Relaxed structures: P63/mmc CaIn2P2(0001) on F-43m GaAs(111)B

4 cells of CaIn2P2(0001) on 4 of GaAs(111)B, with [1-210] along [10-1]; the film is strained by −1.0% and −1.0% in the plane and +0.7% along its normal. The learned potential PET-MAD placed the film on the substrate, for up to three pairs of terminations. DFT then relaxed up to 6 Å on each side of the interface, with the rest of the substrate held and the rest of the film rigid, and the same atoms of each slab alone.

The interface (28 As, 12 Ca, 28 Ga, 24 In and 24 P atoms), relaxed in r2SCAN+rVV10:
116
Lattice="7.9899 0 0 -3.9949 6.9194 0 0 0 60.48" pbc="T T F"
Ga 3.992 2.481 7.216
Ga -2.154 5.673 7.217
Ga 2.153 5.671 7.212
As -0.003 0.291 7.3
As -1.746 3.308 7.299
As 1.741 3.31 7.297
As 0 6.915 7.36
Ga 0.002 0.004 9.781
Ga -1.991 3.454 9.781
Ga 1.993 3.455 9.778
Ga 0.003 6.918 9.856
As 1.993 1.155 10.646
As 6.001 1.155 10.647
As 0.002 4.604 10.646
As 3.996 4.611 10.636
Ga 1.998 1.153 13.082
Ga 5.992 1.153 13.082
Ga 0 4.613 13.082
Ga 3.995 4.613 13.082
As 0 2.307 13.898
As 3.995 2.307 13.898
As -1.998 5.766 13.898
As 1.998 5.766 13.898
Ga 0 2.307 16.344
Ga 3.995 2.307 16.344
Ga -1.998 5.766 16.344
Ga 1.998 5.766 16.344
As 0 0 17.16
As 3.995 0 17.16
As -1.997 3.46 17.16
As 1.997 3.46 17.16
Ga 0 0 19.606
Ga 3.995 0 19.606
Ga -1.997 3.46 19.606
Ga 1.997 3.46 19.606
As 1.998 1.153 20.422
As 5.992 1.153 20.422
As 0 4.613 20.422
As 3.995 4.613 20.422
Ga 1.998 1.153 22.868
Ga 5.992 1.153 22.868
Ga 0 4.613 22.868
Ga 3.995 4.613 22.868
As 0.005 2.304 23.585
As 3.989 2.303 23.706
As -1.997 5.773 23.705
As 1.996 5.767 23.733
Ga 0.07 2.266 25.973
Ga 4.038 2.271 26.152
Ga -1.945 5.749 26.151
Ga 1.987 5.773 26.199
As 0.009 0.051 27.026
As -1.872 3.389 26.952
As 1.958 3.427 27.026
As 3.991 0.003 27.086
Ga 4.064 4.572 28.247
In 3.973 0.01 29.773
In -0.006 0.078 29.812
In 1.923 3.42 29.812
In 5.94 3.485 29.859
P 1.967 5.78 30.927
P -0.066 2.341 31.007
P 3.915 2.254 31.014
P -1.994 5.856 31.013
Ca 3.966 4.626 32.817
Ca 1.95 1.177 32.897
Ca 5.933 1.156 32.851
Ca -0.035 4.657 32.851
P 3.959 0.017 34.621
P 7.954 0.017 34.621
P 1.961 3.477 34.621
P 5.956 3.477 34.621
In -0.036 2.324 35.812
In 3.959 2.324 35.812
In -2.034 5.783 35.812
In 1.961 5.783 35.812
In -0.036 2.324 38.593
In 3.959 2.324 38.593
In -2.034 5.783 38.593
In 1.961 5.783 38.593
P 3.959 0.017 39.785
P 7.954 0.017 39.785
P 1.961 3.477 39.785
P 5.956 3.477 39.785
Ca 1.961 1.171 41.588
Ca 5.956 1.171 41.588
Ca -0.036 4.63 41.588
Ca 3.959 4.63 41.588
P -0.036 2.324 43.392
P 3.959 2.324 43.392
P -2.034 5.784 43.392
P 1.961 5.784 43.392
In 3.959 0.017 44.583
In 7.954 0.017 44.583
In 1.962 3.477 44.583
In 5.956 3.477 44.583
In 3.959 0.017 47.364
In 7.954 0.017 47.364
In 1.962 3.477 47.364
In 5.956 3.477 47.364
P -0.036 2.324 48.556
P 3.959 2.324 48.556
P -2.033 5.783 48.556
P 1.961 5.783 48.556
Ca 1.963 1.173 50.39
Ca 5.958 1.173 50.39
Ca -0.035 4.633 50.39
Ca 3.96 4.633 50.39
P 3.96 0.019 52.128
P 7.955 0.019 52.128
P 1.962 3.479 52.128
P 5.957 3.479 52.128
In -0.036 2.323 53.398
In 3.959 2.323 53.398
In -2.034 5.783 53.398
In 1.961 5.783 53.398

The strained slab of P63/mmc CaIn2P2(0001) alone (12 Ca, 24 In and 24 P atoms), relaxed in r2SCAN+rVV10:
60
Lattice="7.9899 0 0 -3.9949 6.9194 0 0 0 38.4" pbc="T T F"
In 3.812 0.103 7.094
In 5.81 3.562 7.095
In 2.032 3.435 8.246
In -3.961 6.894 8.246
P -0.178 2.405 8.74
P 1.818 5.865 8.738
P 4.051 2.271 8.905
P -1.941 5.73 8.905
Ca 2.054 1.117 10.708
Ca 5.936 1.181 10.698
Ca -0.056 4.641 10.698
Ca 4.051 4.577 10.708
P 1.995 3.457 12.5
P 5.99 3.457 12.5
P -0.002 6.917 12.5
P 3.993 6.917 12.5
In -0.002 2.304 13.691
In 3.993 2.304 13.691
In -2 5.764 13.691
In 1.995 5.764 13.691
In -0.002 2.304 16.472
In 3.993 2.304 16.472
In -2 5.764 16.472
In 1.995 5.764 16.472
P 1.995 3.457 17.664
P 5.99 3.457 17.664
P -0.002 6.917 17.664
P 3.993 6.917 17.664
Ca 1.995 1.151 19.467
Ca 5.99 1.151 19.467
Ca -0.002 4.611 19.467
Ca 3.993 4.611 19.467
P -0.002 2.304 21.271
P 3.993 2.304 21.271
P -2 5.764 21.271
P 1.995 5.764 21.271
In 1.996 3.458 22.462
In 5.99 3.458 22.462
In -0.002 6.917 22.462
In 3.993 6.917 22.462
In 1.996 3.457 25.242
In 5.99 3.457 25.242
In -0.002 6.917 25.242
In 3.993 6.917 25.242
P -0.002 2.304 26.435
P 3.993 2.304 26.435
P -2 5.764 26.435
P 1.995 5.764 26.435
Ca 1.997 1.154 28.269
Ca 5.992 1.154 28.269
Ca -0.001 4.613 28.269
Ca 3.994 4.613 28.269
P 3.994 0 30.007
P 7.989 0 30.007
P 1.996 3.459 30.007
P 5.991 3.459 30.007
In -0.002 2.304 31.277
In 3.993 2.304 31.277
In -2 5.763 31.277
In 1.995 5.763 31.277

The interface (28 As, 12 Ca, 28 Ga, 24 In and 24 P atoms), relaxed in r2SCAN+rVV10:
116
Lattice="7.9899 0 0 -3.9949 6.9194 0 0 0 61.44" pbc="T T F"
As -2.003 5.761 6.777
Ga -2.003 3.704 8.335
Ga -3.782 6.794 8.344
Ga -0.223 6.79 8.346
As 5.984 1.148 8.864
Ga 1.994 3.463 9.219
As 1.994 1.129 9.483
As -0.03 4.619 9.484
As 4.017 4.624 9.487
Ga 5.992 1.155 11.581
Ga 1.997 1.166 11.905
Ga 0.011 4.606 11.905
Ga 3.985 4.607 11.908
As 0 2.307 12.639
As 3.995 2.307 12.639
As -1.998 5.766 12.639
As 1.998 5.766 12.639
Ga 0 2.307 15.086
Ga 3.995 2.307 15.086
Ga -1.998 5.766 15.086
Ga 1.998 5.766 15.086
As 0 0 15.901
As 3.995 0 15.901
As -1.997 3.46 15.901
As 1.997 3.46 15.901
Ga 0 0 18.348
Ga 3.995 0 18.348
Ga -1.997 3.46 18.348
Ga 1.997 3.46 18.348
As 1.998 1.153 19.163
As 5.992 1.153 19.163
As 0 4.613 19.163
As 3.995 4.613 19.163
Ga 1.998 1.153 21.609
Ga 5.992 1.153 21.609
Ga 0 4.613 21.609
Ga 3.995 4.613 21.609
As 0 2.307 22.425
As 3.995 2.307 22.425
As -1.998 5.766 22.425
As 1.998 5.766 22.425
Ga -0.011 2.327 24.861
Ga 3.969 2.322 24.923
Ga -1.995 5.766 24.859
Ga 1.975 5.767 24.862
As 7.98 0.007 25.626
As -1.985 3.481 25.722
As -0.011 6.9 25.723
As 1.947 3.491 25.757
Ga 7.964 0.017 28.052
Ga 1.917 3.509 28.241
Ga -1.874 3.552 28.187
Ga -0.016 6.771 28.188
As 1.99 1.134 28.818
As 5.956 1.177 28.815
As 4.011 4.634 28.818
In 0.073 4.577 30.415
In 1.975 1.109 31.382
In 6.021 1.142 31.377
In 4.027 4.662 31.382
P -1.781 5.646 32.247
P 0.009 2.453 32.276
P 1.88 5.693 32.276
P 3.998 2.31 32.435
Ca -3.979 6.916 34.078
Ca -1.964 3.466 34.165
Ca 1.983 3.474 34.159
Ca 0.016 6.896 34.165
P 2.004 1.155 35.931
P 5.999 1.155 35.931
P 0.007 4.615 35.931
P 4.002 4.615 35.931
In 0.007 2.308 37.123
In 4.002 2.308 37.123
In -1.991 5.768 37.123
In 2.004 5.768 37.123
In 0.007 2.308 39.904
In 4.002 2.308 39.904
In -1.991 5.768 39.904
In 2.004 5.768 39.904
P 2.004 1.155 41.095
P 5.999 1.155 41.095
P 0.007 4.615 41.095
P 4.001 4.615 41.095
Ca 0.006 0.002 42.899
Ca 4.001 0.002 42.899
Ca -1.991 3.462 42.899
Ca 2.004 3.462 42.899
P 0.006 2.309 44.702
P 4.001 2.309 44.702
P -1.991 5.768 44.702
P 2.004 5.768 44.702
In 2.004 1.155 45.894
In 5.999 1.155 45.894
In 0.007 4.615 45.894
In 4.001 4.615 45.894
In 2.004 1.155 48.674
In 5.999 1.155 48.674
In 0.007 4.615 48.674
In 4.002 4.615 48.674
P 0.007 2.309 49.866
P 4.002 2.309 49.866
P -1.991 5.768 49.866
P 2.004 5.768 49.866
Ca 0.005 0.005 51.701
Ca 4 0.005 51.701
Ca -1.993 3.464 51.701
Ca 2.002 3.464 51.701
P 2.003 1.157 53.439
P 5.998 1.157 53.439
P 0.005 4.617 53.439
P 4 4.617 53.439
In 0.007 2.308 54.709
In 4.002 2.308 54.709
In -1.991 5.768 54.709
In 2.004 5.768 54.709
